Relaxed structures from a DFT study of Ni substituting for Al at the coincidence interface of NiAl(110) with Ta-terminated WC-type TaN(0001)

They can include metastable forms and reference structures, such as a clean host or a free molecule. Learned potentials proposed many of the starting structures, and made any amorphous part.

A periodic cell (Al77N60Ni79Ta80), relaxed in r2SCAN with the first 66 atoms held:
296
Lattice="-8.5906 8.0993 0 -5.7271 -12.149 0 -0.0582 0.4346 23.472" pbc="T T T"
Ni -6.718 -8.091 0.208
Ni -8.602 -3.862 0.227
Ni -9.191 -7.837 0.317
Ni -6.102 -4.305 0.259
Ni -3.56 -4.176 0.258
Ni -12.082 -3.805 0.308
Ni -11.728 -0.152 0.332
Ni -0.564 -0.095 0.284
Ni -8.913 0.208 0.302
Ni -9.167 4.173 0.252
Ni -5.968 4.305 0.345
Al -4.942 -9.923 0.364
Al -4.818 -6.424 0.356
Al -10.448 -5.653 0.384
Al -2.179 -2.166 0.442
Al -10.343 -2.115 0.378
Al -7.555 -1.764 0.414
Al -1.997 1.885 0.4
Al -10.459 2.085 0.374
Al -7.443 2.376 0.408
Al -7.668 6.096 0.378
Al -4.993 -2.033 0.492
Ni -3.462 -0.178 0.512
Ni -6.156 0.343 0.475
Al -4.598 2.141 0.517
Al -7.687 -6.005 0.758
N -4.347 -6.405 20.047
N -5.057 -9.253 20.054
N -7.192 -7.238 20.104
N -9.377 -5.212 20.108
N -6.496 -4.389 20.088
N -3.619 -3.574 20.053
N -11.529 -3.186 20.069
N -8.662 -2.391 20.101
N -5.774 -1.571 20.094
N -2.891 -0.736 20.09
N -10.801 -0.348 20.075
N -7.946 0.446 20.101
N -5.075 1.257 20.11
N -2.199 2.089 20.079
N -10.095 2.502 20.054
N -7.24 3.281 20.074
N -4.354 4.089 20.077
N -9.35 5.323 20.077
N -6.504 6.116 20.08
N -8.64 8.171 20.066
Ta -6.258 -10.439 21.516
Ta -8.389 -8.433 21.543
Ta -5.473 -7.631 21.539
Ta -10.57 -6.49 21.504
Ta -4.807 -4.744 21.475
Ta -12.706 -4.4 21.525
Ta -6.971 -2.798 21.55
Ta -4.045 -1.955 21.532
Ta -12.017 -1.556 21.528
Ta -1.183 -1.141 21.531
Ta -9.159 -0.771 21.541
Ta -11.3 1.288 21.519
Ta -8.502 2.066 21.524
Ta -5.632 2.887 21.543
Ta -10.563 4.123 21.522
Ta -7.689 4.861 21.549
Ta -7.681 -5.612 21.599
Ta -9.924 -3.611 21.555
Ta -6.274 0.002 21.598
Ta -3.388 0.92 21.597
Ni -11.923 -1.963 2.344
Ni -6.301 -10.096 2.414
Al -4.81 -8.106 2.402
Ni -3.376 -6.094 2.354
Ni -11.879 -5.926 2.373
Al -13.407 -3.977 2.359
Al -4.801 -4.039 2.42
Al -1.966 -4.032 2.376
Al -10.437 -3.913 2.403
Ni -8.956 -1.917 2.431
Al -1.956 0.005 2.431
Al -10.429 0.064 2.378
Ni -9.015 2.133 2.382
Al -7.6 4.191 2.375
Ni -9.126 6.126 2.377
Al -7.691 -8.055 2.482
Ni -6.16 -6.057 2.545
Al -7.573 -3.954 2.472
Ni -3.456 -1.996 2.516
Ni -6.215 -1.916 2.545
Al -7.599 0.145 2.454
Al -4.799 0.086 2.522
Ni -3.334 2.072 2.531
Ni -6.143 2.156 2.496
Al -4.746 4.168 2.452
Ni -9.118 -5.974 2.588
Ni -11.933 -3.933 4.378
Ni -3.352 -3.945 4.438
Al -13.369 -1.937 4.399
Al -10.473 -1.935 4.414
Al -1.915 -1.948 4.45
Ni -11.897 0.068 4.397
Ni -0.49 0.069 4.419
Al -10.479 2.113 4.41
Ni -6.182 4.137 4.433
Ni -9.06 4.15 4.365
Al -7.623 6.171 4.396
Al -7.646 -10.039 4.497
Ni -9.094 -7.998 4.529
Ni -6.215 -8.011 4.471
Al -10.527 -5.967 4.521
Al -7.637 -5.991 4.535
Al -4.736 -6.005 4.477
Ni -9.045 -3.966 4.477
Ni -6.196 -3.995 4.51
Al -7.627 -1.938 4.526
Al -4.803 -1.938 4.548
Ni -9.035 0.096 4.465
Ni -6.215 0.108 4.545
Ni -3.363 0.072 4.518
Al -7.627 2.133 4.478
Al -4.777 2.118 4.549
Al -4.734 -7.981 6.444
Ni -3.307 -5.934 6.45
Al -13.368 -3.928 6.401
Ni -11.915 -1.92 6.421
Al -10.481 0.108 6.446
Al -7.595 4.15 6.409
Al -10.46 4.16 6.431
Ni -9.028 6.184 6.438
Ni -6.194 -9.984 6.452
Al -7.637 -7.978 6.534
Ni -6.183 -5.976 6.535
Ni -11.953 -5.943 6.507
Al -10.502 -3.955 6.465
Al -4.774 -3.931 6.504
Ni -9.075 -1.937 6.501
Ni -3.314 -1.921 6.51
Al -1.902 0.118 6.464
Ni -9.039 2.133 6.504
Ni -3.341 2.146 6.544
Ni -9.081 -5.977 6.578
Al -7.636 -3.954 6.555
Ni -6.226 -1.918 6.583
Al -7.646 0.099 6.565
Al -4.771 0.105 6.572
Ni -6.227 2.101 6.6
Al -4.794 4.148 6.561
Ni -8.95 4.172 8.348
Ni -12.008 -3.941 8.409
Ni -3.307 -3.886 8.439
Al -13.357 -1.876 8.445
Ni -0.469 0.164 8.408
Al -7.59 -9.935 8.542
Ni -6.115 -7.91 8.491
Al -4.709 -5.906 8.509
Al -10.509 -1.971 8.493
Al -1.818 -1.877 8.486
Ni -11.881 0.103 8.451
Ni -9.134 0.083 8.546
Ni -3.234 0.139 8.539
Al -10.505 2.131 8.475
Al -7.639 6.171 8.533
Ni -9.054 -7.96 8.615
Al -10.564 -6.018 8.562
Al -7.61 -5.915 8.585
Ni -9.134 -3.98 8.563
Ni -6.153 -3.888 8.611
Al -7.682 -1.941 8.592
Al -4.716 -1.869 8.558
Ni -6.222 0.088 8.622
Al -4.738 2.118 8.609
Ni -6.276 4.124 8.552
Al -7.673 2.114 8.706
Al -10.296 4.156 10.216
Al -13.554 -3.926 10.433
Ni -11.971 -2.142 10.421
Ni -6.101 -9.711 10.514
Al -4.557 -7.891 10.482
Al -10.774 -4.166 10.488
Al -1.825 0.289 10.548
Al -7.45 -7.706 10.563
Ni -5.928 -5.788 10.613
Ni -3.379 -5.723 10.581
Al -7.684 -4.037 10.581
Al -4.638 -3.611 10.576
Ni -6.353 -1.803 10.642
Al -10.565 -0.112 10.556
Al -4.624 -0.109 10.583
Al -7.796 0.178 10.603
Al -4.858 4.111 10.578
Ni -9.235 -5.963 10.697
Ni -9.153 -2.113 10.665
Ni -2.862 -1.85 10.694
Ni -5.975 1.826 10.687
Ni -3.189 2.279 10.661
Ni -7.627 3.689 10.707
Ni -8.91 5.996 10.687
Ni -6.431 6.001 10.703
Ni -9.546 2 10.76
Ta -6.299 -10.525 12.841
Ta -12.001 -1.511 12.82
Ta -10.591 4.101 12.824
Ta -8.51 -8.462 12.907
Ta -5.65 -7.656 12.895
Ta -10.566 -6.414 12.898
Ta -7.694 -5.675 12.881
Ta -4.857 -4.878 12.919
Ta -12.649 -4.406 12.881
Ta -9.782 -3.571 12.891
Ta -6.985 -2.783 12.901
Ta -4.189 -2.001 12.876
Ta -1.257 -1.187 12.882
Ta -9.122 -0.721 12.909
Ta -6.278 0.05 12.911
Ta -3.438 0.854 12.89
Ta -11.268 1.279 12.874
Ta -8.342 2.081 12.876
Ta -5.568 2.898 12.922
Ta -7.68 4.948 12.864
N -5.086 -9.276 14.323
N -9.356 -5.212 14.348
N -3.662 -3.598 14.324
N -11.493 -3.171 14.325
N -2.939 -0.772 14.33
N -10.8 -0.347 14.338
N -2.229 2.065 14.339
N -10.066 2.475 14.318
N -9.365 5.321 14.325
N -8.649 8.142 14.328
N -7.248 -7.251 14.364
N -4.364 -6.445 14.35
N -6.513 -4.418 14.352
N -8.645 -2.364 14.358
N -5.802 -1.576 14.364
N -7.919 0.461 14.371
N -5.077 1.266 14.363
N -7.218 3.309 14.364
N -4.372 4.114 14.38
N -6.496 6.131 14.352
Ta -11.993 -1.566 15.745
Ta -10.561 4.102 15.737
Ta -6.267 -10.481 15.751
Ta -8.419 -8.457 15.78
Ta -5.555 -7.651 15.764
Ta -10.562 -6.42 15.781
Ta -7.702 -5.618 15.779
Ta -4.837 -4.812 15.768
Ta -12.706 -4.394 15.757
Ta -9.843 -3.585 15.77
Ta -6.983 -2.785 15.782
Ta -4.12 -1.975 15.766
Ta -1.258 -1.163 15.757
Ta -9.128 -0.752 15.778
Ta -6.266 0.052 15.787
Ta -3.405 0.858 15.775
Ta -11.277 1.268 15.757
Ta -8.414 2.083 15.769
Ta -5.552 2.89 15.788
Ta -7.7 4.918 15.765
N -5.07 -9.263 17.198
N -7.222 -7.235 17.221
N -4.356 -6.43 17.201
N -9.364 -5.21 17.223
N -6.51 -4.405 17.22
N -3.635 -3.588 17.199
N -11.513 -3.184 17.204
N -8.651 -2.377 17.223
N -5.786 -1.568 17.224
N -2.922 -0.754 17.213
N -10.799 -0.352 17.205
N -7.934 0.456 17.223
N -5.07 1.263 17.23
N -2.208 2.074 17.213
N -10.084 2.488 17.197
N -7.221 3.292 17.218
N -4.358 4.098 17.225
N -9.369 5.319 17.199
N -6.505 6.13 17.21
N -8.648 8.154 17.199
Ta -6.261 -10.469 18.642
Ta -5.547 -7.633 18.648
Ta -4.831 -4.798 18.637
Ta -12.706 -4.4 18.645
Ta -11.991 -1.563 18.643
Ta -1.248 -1.153 18.65
Ta -11.275 1.275 18.64
Ta -10.556 4.113 18.635
Ta -8.41 -8.449 18.663
Ta -10.56 -6.429 18.657
Ta -7.696 -5.615 18.682
Ta -9.845 -3.593 18.664
Ta -6.983 -2.78 18.669
Ta -4.111 -1.96 18.657
Ta -9.129 -0.76 18.663
Ta -6.263 0.05 18.68
Ta -3.398 0.866 18.674
Ta -8.415 2.075 18.654
Ta -5.55 2.879 18.669
Ta -7.697 4.914 18.653

A periodic cell (Al77N60Ni79Ta80), relaxed in r2SCAN with the first 66 atoms held:
296
Lattice="-8.5906 8.0993 0 -5.7271 -12.149 0 -0.0582 0.4346 23.472" pbc="T T T"
Ni -6.718 -8.091 0.208
Ni -8.602 -3.862 0.227
Ni -9.191 -7.837 0.317
Ni -6.102 -4.305 0.259
Ni -3.56 -4.176 0.258
Ni -12.082 -3.805 0.308
Ni -11.728 -0.152 0.332
Ni -0.564 -0.095 0.284
Ni -8.913 0.208 0.302
Ni -9.167 4.173 0.252
Ni -5.968 4.305 0.345
Al -4.942 -9.923 0.364
Al -4.818 -6.424 0.356
Al -10.448 -5.653 0.384
Al -2.179 -2.166 0.442
Al -10.343 -2.115 0.378
Al -7.555 -1.764 0.414
Al -1.997 1.885 0.4
Al -10.459 2.085 0.374
Al -7.443 2.376 0.408
Al -7.668 6.096 0.378
Al -4.993 -2.033 0.492
Ni -3.462 -0.178 0.512
Ni -6.156 0.343 0.475
Al -4.598 2.141 0.517
Al -7.687 -6.005 0.758
N -4.347 -6.405 20.047
N -5.057 -9.253 20.054
N -7.192 -7.238 20.104
N -9.377 -5.212 20.108
N -6.496 -4.389 20.088
N -3.619 -3.574 20.053
N -11.529 -3.186 20.069
N -8.662 -2.391 20.101
N -5.774 -1.571 20.094
N -2.891 -0.736 20.09
N -10.801 -0.348 20.075
N -7.946 0.446 20.101
N -5.075 1.257 20.11
N -2.199 2.089 20.079
N -10.095 2.502 20.054
N -7.24 3.281 20.074
N -4.354 4.089 20.077
N -9.35 5.323 20.077
N -6.504 6.116 20.08
N -8.64 8.171 20.066
Ta -6.258 -10.439 21.516
Ta -8.389 -8.433 21.543
Ta -5.473 -7.631 21.539
Ta -10.57 -6.49 21.504
Ta -4.807 -4.744 21.475
Ta -12.706 -4.4 21.525
Ta -6.971 -2.798 21.55
Ta -4.045 -1.955 21.532
Ta -12.017 -1.556 21.528
Ta -1.183 -1.141 21.531
Ta -9.159 -0.771 21.541
Ta -11.3 1.288 21.519
Ta -8.502 2.066 21.524
Ta -5.632 2.887 21.543
Ta -10.563 4.123 21.522
Ta -7.689 4.861 21.549
Ta -7.681 -5.612 21.599
Ta -9.924 -3.611 21.555
Ta -6.274 0.002 21.598
Ta -3.388 0.92 21.597
Ni -11.926 -1.973 2.346
Ni -6.3 -10.106 2.413
Al -4.812 -8.115 2.4
Ni -3.377 -6.101 2.351
Ni -11.883 -5.939 2.378
Al -13.407 -3.988 2.36
Al -4.806 -4.048 2.417
Al -1.965 -4.038 2.377
Al -10.441 -3.921 2.404
Ni -8.962 -1.926 2.434
Al -1.956 -0.007 2.432
Al -10.433 0.055 2.379
Ni -9.017 2.125 2.379
Al -7.603 4.181 2.381
Ni -9.122 6.118 2.385
Al -7.696 -8.067 2.475
Ni -6.162 -6.066 2.539
Al -7.581 -3.964 2.473
Ni -3.458 -2.006 2.515
Ni -6.222 -1.927 2.547
Al -7.603 0.134 2.455
Al -4.803 0.073 2.522
Ni -6.149 2.146 2.496
Ni -3.336 2.057 2.529
Al -4.754 4.154 2.457
Ni -9.13 -5.986 2.581
Ni -11.937 -3.955 4.378
Ni -3.361 -3.965 4.43
Al -13.371 -1.959 4.401
Al -10.481 -1.955 4.42
Ni -0.491 0.048 4.423
Ni -11.905 0.051 4.4
Al -10.493 2.095 4.402
Ni -9.064 4.128 4.38
Al -7.631 6.147 4.411
Al -7.644 -10.063 4.492
Ni -9.096 -8.02 4.522
Ni -6.219 -8.031 4.457
Al -10.532 -5.99 4.521
Al -7.647 -6.012 4.525
Al -4.743 -6.025 4.474
Ni -9.054 -3.988 4.482
Ni -6.208 -4.016 4.504
Al -7.637 -1.958 4.53
Al -4.808 -1.958 4.549
Al -1.918 -1.971 4.455
Ni -3.362 0.045 4.521
Ni -9.047 0.079 4.468
Ni -6.22 0.087 4.544
Al -7.635 2.112 4.476
Al -4.773 2.094 4.538
Ni -6.191 4.112 4.455
Al -4.744 -8.017 6.439
Al -13.374 -3.97 6.41
Ni -11.926 -1.954 6.432
Al -10.5 0.077 6.448
Al -10.483 4.129 6.432
Al -7.607 4.111 6.442
Ni -6.192 -10.029 6.452
Al -7.636 -8.013 6.518
Ni -11.956 -5.978 6.506
Ni -6.198 -6.013 6.518
Ni -3.318 -5.97 6.456
Al -10.511 -3.987 6.475
Al -4.796 -3.96 6.482
Ni -9.09 -1.965 6.516
Ni -3.314 -1.945 6.523
Al -7.659 0.063 6.549
Al -1.902 0.076 6.469
Ni -9.083 2.094 6.481
Ni -3.332 2.107 6.535
Ni -9.05 6.142 6.464
Ni -9.084 -6.008 6.577
Al -7.641 -3.977 6.559
Ni -6.233 -1.94 6.589
Al -4.769 0.073 6.568
Ni -6.209 2.067 6.561
Al -4.795 4.116 6.561
Ni -12.02 -3.996 8.424
Ni -3.396 -3.95 8.377
Ni -11.888 0.09 8.449
Ni -0.491 0.07 8.418
Ni -8.972 4.102 8.358
Al -7.584 -9.977 8.53
Ni -6.125 -7.959 8.475
Al -4.744 -5.954 8.498
Al -10.528 -2.011 8.508
Al -13.361 -1.928 8.454
Ni -9.172 0.05 8.534
Ni -3.22 0.099 8.539
Al -10.528 2.172 8.535
Al -7.642 6.105 8.533
Ni -9.036 -7.995 8.586
Al -10.568 -6.061 8.568
Al -7.608 -5.937 8.581
Ni -9.13 -4.007 8.569
Ni -6.134 -3.902 8.618
Al -7.686 -1.961 8.601
Al -1.849 -2.002 8.572
Al -4.72 -1.878 8.566
Ni -6.228 0.064 8.61
Al -7.693 2.022 8.559
Al -4.72 2.081 8.593
Ni -6.268 4.02 8.615
Ni -10.476 4.176 10.261
Al -13.559 -3.98 10.429
Ni -6.11 -9.735 10.509
Al -4.575 -7.947 10.467
Al -10.761 -4.207 10.496
Ni -11.982 -2.205 10.456
Al -1.815 0.321 10.549
Al -7.447 -7.738 10.553
Ni -5.962 -5.803 10.604
Ni -3.44 -5.815 10.608
Al -7.658 -4.028 10.579
Al -4.542 -3.632 10.553
Ni -6.303 -1.811 10.641
Al -10.582 -0.15 10.556
Al -4.653 -0.032 10.572
Al -7.807 0.161 10.586
Ni -6.084 1.922 10.601
Al -7.817 3.764 10.565
Al -4.76 4.119 10.581
Ni -9.178 -5.96 10.699
Ni -9.152 -2.127 10.669
Ni -3.195 2.266 10.657
Ni -8.937 5.981 10.725
Ni -6.42 5.953 10.702
Ni -2.875 -1.734 10.781
Ni -9.598 1.988 10.773
Ta -10.567 4.098 12.748
Ta -6.282 -10.522 12.843
Ta -11.998 -1.508 12.832
Ta -8.498 -8.461 12.907
Ta -5.64 -7.646 12.892
Ta -10.558 -6.41 12.9
Ta -7.685 -5.664 12.883
Ta -4.853 -4.867 12.911
Ta -12.641 -4.399 12.88
Ta -9.779 -3.563 12.893
Ta -6.988 -2.771 12.902
Ta -4.192 -1.999 12.873
Ta -1.251 -1.177 12.89
Ta -9.123 -0.717 12.908
Ta -6.277 0.064 12.899
Ta -3.418 0.844 12.892
Ta -11.268 1.278 12.871
Ta -8.332 2.093 12.873
Ta -5.563 2.9 12.905
Ta -7.672 4.968 12.941
N -5.082 -9.27 14.326
N -4.361 -6.437 14.347
N -9.349 -5.206 14.349
N -3.648 -3.594 14.314
N -11.488 -3.165 14.329
N -2.935 -0.772 14.334
N -10.796 -0.341 14.34
N -2.223 2.066 14.338
N -10.065 2.489 14.304
N -9.368 5.322 14.329
N -8.642 8.147 14.334
N -7.242 -7.247 14.363
N -6.509 -4.411 14.35
N -8.645 -2.357 14.359
N -5.801 -1.567 14.36
N -7.919 0.467 14.366
N -5.068 1.27 14.356
N -7.209 3.312 14.375
N -4.366 4.119 14.373
N -6.484 6.14 14.364
Ta -11.99 -1.561 15.749
Ta -10.559 4.106 15.729
Ta -6.263 -10.478 15.753
Ta -8.415 -8.454 15.779
Ta -5.551 -7.646 15.763
Ta -10.555 -6.416 15.783
Ta -7.697 -5.614 15.779
Ta -4.833 -4.806 15.763
Ta -12.701 -4.389 15.761
Ta -9.839 -3.581 15.772
Ta -6.98 -2.78 15.78
Ta -4.118 -1.973 15.762
Ta -1.254 -1.161 15.761
Ta -9.125 -0.747 15.777
Ta -6.262 0.057 15.783
Ta -3.402 0.86 15.774
Ta -11.274 1.274 15.753
Ta -8.411 2.088 15.768
Ta -5.548 2.893 15.785
Ta -7.696 4.921 15.78
N -5.068 -9.259 17.199
N -7.219 -7.233 17.22
N -4.354 -6.426 17.199
N -9.36 -5.207 17.224
N -6.507 -4.401 17.219
N -3.633 -3.585 17.196
N -11.51 -3.18 17.206
N -8.648 -2.373 17.222
N -5.784 -1.564 17.222
N -2.921 -0.753 17.213
N -10.797 -0.348 17.205
N -7.931 0.46 17.222
N -5.067 1.266 17.228
N -2.206 2.077 17.213
N -10.082 2.491 17.193
N -7.218 3.293 17.221
N -4.355 4.1 17.224
N -9.368 5.321 17.202
N -6.5 6.134 17.215
N -8.646 8.157 17.201
Ta -6.26 -10.467 18.643
Ta -5.545 -7.631 18.647
Ta -4.83 -4.796 18.636
Ta -12.705 -4.399 18.647
Ta -11.989 -1.56 18.643
Ta -11.274 1.277 18.639
Ta -10.556 4.114 18.633
Ta -8.409 -8.448 18.663
Ta -10.558 -6.428 18.659
Ta -7.694 -5.614 18.681
Ta -9.843 -3.591 18.664
Ta -6.982 -2.778 18.668
Ta -4.11 -1.959 18.655
Ta -1.247 -1.151 18.651
Ta -9.128 -0.758 18.663
Ta -6.261 0.051 18.679
Ta -3.397 0.867 18.673
Ta -8.414 2.076 18.654
Ta -5.549 2.88 18.669
Ta -7.696 4.915 18.656

A slab (Al77N60Ni79Ta80, net moment 5 μB), relaxed in r2SCAN with the first 66 atoms held:
296
Lattice="-8.5906 8.0993 0 -5.7271 -12.149 0 0 0 34.22" pbc="T T F"
N -5.776 -12.077 13.678
N -7.926 -10.06 13.691
N -5.057 -9.253 13.666
N -7.192 -7.238 13.715
N -4.347 -6.405 13.658
N -9.377 -5.212 13.719
N -6.496 -4.389 13.7
N -3.619 -3.574 13.664
N -11.529 -3.186 13.681
N -8.662 -2.391 13.712
N -5.774 -1.571 13.706
N -2.891 -0.736 13.701
N -10.801 -0.348 13.687
N -7.946 0.446 13.712
N -5.075 1.257 13.721
N -10.095 2.502 13.665
N -7.24 3.281 13.685
N -4.354 4.089 13.689
N -9.35 5.323 13.689
N -6.504 6.116 13.692
Ta -6.258 -10.439 15.127
Ta -10.57 -6.49 15.116
Ta -4.807 -4.744 15.087
Ta -12.706 -4.4 15.136
Ta -1.972 -3.976 15.134
Ta -4.045 -1.955 15.143
Ta -12.017 -1.556 15.139
Ta -1.183 -1.141 15.142
Ta -11.3 1.288 15.13
Ta -8.502 2.066 15.136
Ta -8.389 -8.433 15.154
Ta -5.473 -7.631 15.151
Ta -7.681 -5.612 15.211
Ta -9.924 -3.611 15.167
Ta -6.971 -2.798 15.161
Ta -9.159 -0.771 15.153
Ta -6.274 0.002 15.209
Ta -3.388 0.92 15.209
Ta -5.632 2.887 15.154
Ta -7.689 4.861 15.161
Ni -6.776 -7.657 17.292
Ni -6.16 -3.87 17.343
Ni -3.618 -3.742 17.341
Ni -8.66 -3.427 17.311
Ni -9.226 4.608 17.335
Al -5 -9.488 17.447
Ni -9.249 -7.402 17.401
Al -4.876 -5.99 17.439
Ni -12.14 -3.371 17.392
Ni -11.786 0.283 17.415
Ni -0.622 0.339 17.368
Ni -8.971 0.642 17.386
Ni -6.026 4.74 17.429
Al -7.783 -9.829 17.483
Al -10.506 -5.218 17.467
Al -10.401 -1.681 17.462
Al -2.237 -1.731 17.526
Al -7.613 -1.33 17.498
Al -10.517 2.52 17.458
Al -7.501 2.811 17.491
Al -7.726 6.531 17.461
Al -5.051 -1.598 17.575
Ni -3.52 0.257 17.595
Ni -6.215 0.777 17.558
Al -4.656 2.576 17.6
Al -7.745 -5.571 17.841
Ni -5.76 -12.113 4.713
Ta -6.264 -10.457 6.488
Ta -8.406 -8.445 6.509
Ta -5.543 -7.633 6.506
Ta -10.548 -6.427 6.51
Ta -7.688 -5.613 6.512
Ta -4.829 -4.804 6.502
Ta -12.679 -4.405 6.491
Ta -1.966 -4.001 6.502
Ta -9.833 -3.59 6.512
Ta -6.974 -2.779 6.507
Ta -4.114 -1.971 6.51
Ta -11.986 -1.568 6.498
Ta -1.263 -1.173 6.489
Ta -9.124 -0.757 6.505
Ta -6.255 0.055 6.51
Ta -3.394 0.865 6.503
Ta -11.27 1.265 6.498
Ta -8.402 2.078 6.504
Ta -5.544 2.887 6.508
Ta -7.689 4.912 6.497
N -5.781 -12.094 7.957
N -5.061 -9.25 7.972
N -7.215 -7.231 7.977
N -4.35 -6.422 7.969
N -9.358 -5.21 7.98
N -6.5 -4.398 7.976
N -3.636 -3.589 7.971
N -11.497 -3.182 7.977
N -8.643 -2.375 7.978
N -5.785 -1.564 7.979
N -2.93 -0.754 7.978
N -10.793 -0.354 7.965
N -7.928 0.458 7.974
N -5.064 1.268 7.974
N -2.213 2.086 7.978
N -10.076 2.482 7.968
N -7.213 3.296 7.968
N -4.351 4.103 7.978
N -9.361 5.31 7.971
N -6.489 6.119 7.976
Ta -6.261 -10.471 9.374
Ta -8.41 -8.447 9.386
Ta -5.546 -7.635 9.378
Ta -10.557 -6.425 9.385
Ta -7.694 -5.611 9.389
Ta -4.83 -4.8 9.376
Ta -12.704 -4.398 9.375
Ta -1.965 -3.991 9.374
Ta -9.84 -3.588 9.387
Ta -6.978 -2.776 9.387
Ta -4.114 -1.965 9.383
Ta -11.988 -1.563 9.375
Ta -1.249 -1.156 9.375
Ta -9.124 -0.754 9.383
Ta -6.262 0.056 9.389
Ta -3.399 0.868 9.386
Ta -11.272 1.272 9.372
Ta -8.409 2.08 9.378
Ta -5.546 2.89 9.385
Ta -7.693 4.915 9.377
N -5.781 -12.091 10.817
N -7.933 -10.067 10.83
N -5.067 -9.255 10.82
N -7.217 -7.228 10.835
N -4.351 -6.42 10.816
N -9.36 -5.211 10.838
N -6.505 -4.399 10.832
N -3.635 -3.581 10.82
N -11.509 -3.185 10.826
N -8.648 -2.375 10.834
N -5.784 -1.562 10.836
N -2.918 -0.748 10.831
N -10.793 -0.35 10.822
N -7.93 0.457 10.833
N -5.067 1.267 10.839
N -10.078 2.486 10.818
N -7.216 3.291 10.828
N -4.353 4.099 10.832
N -9.36 5.324 10.822
N -6.5 6.127 10.826
Ta -4.83 -4.795 12.25
Ta -6.259 -10.466 12.258
Ta -8.408 -8.447 12.274
Ta -5.544 -7.629 12.261
Ta -10.557 -6.429 12.268
Ta -7.694 -5.613 12.293
Ta -12.704 -4.401 12.259
Ta -1.963 -3.984 12.253
Ta -9.843 -3.593 12.277
Ta -6.981 -2.778 12.279
Ta -4.109 -1.957 12.271
Ta -11.988 -1.561 12.26
Ta -1.245 -1.15 12.265
Ta -9.127 -0.759 12.274
Ta -6.261 0.052 12.289
Ta -3.396 0.869 12.286
Ta -11.273 1.276 12.254
Ta -8.412 2.075 12.266
Ta -5.548 2.88 12.277
Ta -7.694 4.914 12.266
Ni -3.436 -5.668 19.424
Ni -11.998 -1.537 19.423
Ni -6.351 -9.674 19.492
Al -4.871 -7.681 19.481
Al -10.544 -7.566 19.538
Ni -11.957 -5.514 19.456
Al -13.468 -3.557 19.453
Al -4.856 -3.609 19.498
Al -2.025 -3.605 19.459
Al -10.527 -3.49 19.494
Ni -9.034 -1.499 19.508
Al -2.002 0.428 19.52
Al -10.503 0.482 19.457
Al -7.67 0.561 19.529
Ni -9.088 2.552 19.451
Al -7.676 4.611 19.461
Ni -9.183 6.55 19.46
Al -7.747 -7.631 19.557
Ni -6.205 -5.626 19.61
Al -7.647 -3.532 19.556
Ni -3.503 -1.57 19.59
Ni -6.282 -1.498 19.622
Al -4.855 0.507 19.601
Ni -3.378 2.487 19.602
Ni -6.214 2.578 19.569
Ni -9.204 -5.552 19.651
Al -4.841 -9.63 21.506
Ni -6.258 -7.588 21.539
Ni -12.027 -3.536 21.494
Ni -3.405 -3.525 21.519
Al -10.569 -1.537 21.508
Al -1.963 -1.534 21.545
Ni -11.977 0.474 21.476
Ni -9.139 0.494 21.53
Ni -0.538 0.49 21.535
Al -10.566 2.52 21.484
Al -7.719 2.532 21.535
Ni -9.14 4.546 21.463
Ni -6.283 4.527 21.526
Al -7.71 6.573 21.505
Al -7.682 -9.626 21.582
Ni -9.145 -7.581 21.585
Al -10.621 -5.566 21.587
Al -7.695 -5.576 21.577
Al -4.79 -5.588 21.555
Ni -9.147 -3.571 21.555
Ni -6.247 -3.57 21.574
Al -7.714 -1.533 21.584
Al -4.851 -1.521 21.606
Ni -6.286 0.517 21.599
Ni -3.388 0.489 21.597
Al -4.827 2.525 21.59
Al -4.815 -7.589 23.544
Al -1.957 -3.544 23.533
Al -10.58 0.493 23.535
Al -7.724 4.538 23.541
Ni -6.229 -9.611 23.589
Al -7.687 -7.593 23.57
Ni -12.044 -5.592 23.597
Ni -9.149 -5.581 23.592
Ni -6.246 -5.556 23.581
Ni -3.379 -5.552 23.56
Al -10.609 -3.561 23.571
Al -7.713 -3.554 23.569
Al -13.425 -3.55 23.576
Al -4.814 -3.54 23.574
Ni -12.011 -1.526 23.574
Ni -9.168 -1.545 23.572
Ni -6.278 -1.534 23.604
Ni -3.377 -1.504 23.591
Al -7.729 0.484 23.575
Al -4.836 0.501 23.59
Al -1.934 0.512 23.596
Ni -9.156 2.503 23.555
Ni -6.298 2.502 23.576
Ni -3.396 2.533 23.593
Al -4.861 4.541 23.573
Ni -9.112 6.582 23.587
Ni -6.237 -11.642 25.644
Al -7.694 -9.615 25.586
Al -4.83 -9.631 25.645
Ni -9.137 -7.599 25.57
Ni -6.246 -7.585 25.551
Al -10.58 -5.585 25.584
Al -7.697 -5.576 25.592
Al -4.819 -5.566 25.586
Ni -12.025 -3.553 25.636
Ni -9.148 -3.563 25.559
Ni -6.268 -3.548 25.565
Ni -3.378 -3.536 25.565
Al -10.571 -1.534 25.582
Al -7.719 -1.532 25.596
Al -4.833 -1.523 25.603
Al -1.965 -1.518 25.593
Ni -11.99 0.502 25.555
Ni -9.162 0.492 25.569
Ni -6.285 0.493 25.573
Ni -3.398 0.504 25.572
Al -10.565 2.527 25.588
Al -7.721 2.516 25.588
Al -4.848 2.522 25.595
Ni -9.137 4.544 25.552
Ni -6.296 4.53 25.557
Al -7.709 6.581 25.654
Ni -6.35 -9.591 27.502
Ni -11.915 -5.609 27.508
Ni -9.135 -5.581 27.5
Ni -6.257 -5.572 27.494
Ni -3.403 -5.575 27.506
Ni -11.909 -1.495 27.503
Ni -9.133 -1.528 27.51
Ni -6.279 -1.528 27.505
Ni -3.41 -1.524 27.513
Ni -9.138 2.522 27.507
Ni -6.286 2.521 27.5
Ni -3.411 2.526 27.502
Ni -9.221 6.545 27.513
Al -7.698 -7.592 27.685
Al -4.833 -7.602 27.671
Al -10.55 -3.554 27.681
Al -7.702 -3.556 27.682
Al -1.976 -3.556 27.698
Al -4.834 -3.55 27.679
Al -10.565 0.505 27.699
Al -7.711 0.497 27.687
Al -4.846 0.502 27.685
Al -1.99 0.504 27.685
Al -4.844 4.537 27.687
Al -7.711 4.551 27.674
